Relaxed structures: MoTe2 on ZrSeS

In the stack, the two sheets are strained by up to about 3% to share a cell.

The stack (Mo13S12Se12Te26Zr12), relaxed in r2SCAN+rVV10:
75
Lattice="12.8565 0 0 -6.4282 11.1341 0 0 0 24.1525" pbc="T T F"
Se 4.286 0 6.99
Se 10.713 0 6.99
Se 1.071 1.857 6.99
Se 7.5 1.856 6.99
Se -2.143 3.712 6.99
Se 4.285 3.711 6.99
Se 1.071 5.567 6.99
Se 7.499 5.566 6.99
Se -2.141 7.423 6.99
Se 4.285 7.422 6.99
Se -5.356 9.278 6.99
Se 1.072 9.277 6.99
Zr 0 0 8.618
Zr 6.428 -0.001 8.618
Zr 3.214 1.855 8.618
Zr 9.643 1.856 8.618
Zr 0 3.711 8.619
Zr 6.428 3.712 8.618
Zr -3.214 5.568 8.618
Zr 3.214 5.567 8.619
Zr 0 7.423 8.619
Zr 6.428 7.423 8.618
Zr -3.215 9.278 8.618
Zr 3.214 9.278 8.618
S 2.141 0.002 10.01
S 5.356 1.858 10.02
S 11.782 1.854 10.015
S 2.14 3.713 10.02
S 8.572 3.712 10.022
S -1.071 5.568 10.023
S 5.358 5.566 10.02
S -4.281 7.424 10.014
S 2.143 7.42 10.023
S -1.069 9.281 10.019
S 5.358 9.275 10.012
S 2.142 11.131 10.02
Te 5.75 0.453 13.568
Te 9.212 1.314 13.568
Te -0.18 2.171 13.572
Te 3.279 3.025 13.568
Te 6.737 3.881 13.566
Te -2.656 4.738 13.566
Te 0.806 5.595 13.564
Te 4.263 6.453 13.567
Te 7.724 7.306 13.574
Te -1.669 8.16 13.568
Te 1.792 9.021 13.565
Te 5.253 9.88 13.576
Te -4.139 10.731 13.578
Mo 0.311 0.171 15.358
Mo 3.773 1.026 15.357
Mo 7.232 1.883 15.356
Mo 10.695 2.739 15.356
Mo 1.301 3.597 15.357
Mo 4.761 4.453 15.356
Mo 8.221 5.307 15.356
Mo -1.173 6.164 15.356
Mo 2.287 7.023 15.356
Mo 5.748 7.879 15.358
Mo -3.646 8.733 15.358
Mo -0.185 9.59 15.356
Mo 3.275 10.449 15.357
Te 5.749 0.455 17.144
Te 9.211 1.312 17.144
Te -0.184 2.169 17.144
Te 3.277 3.025 17.144
Te 6.738 3.881 17.144
Te -2.657 4.738 17.144
Te 0.804 5.594 17.144
Te 4.266 6.451 17.144
Te 7.727 7.307 17.144
Te -1.668 8.164 17.144
Te 1.793 9.02 17.144
Te 5.255 9.877 17.144
Te -4.14 10.733 17.144
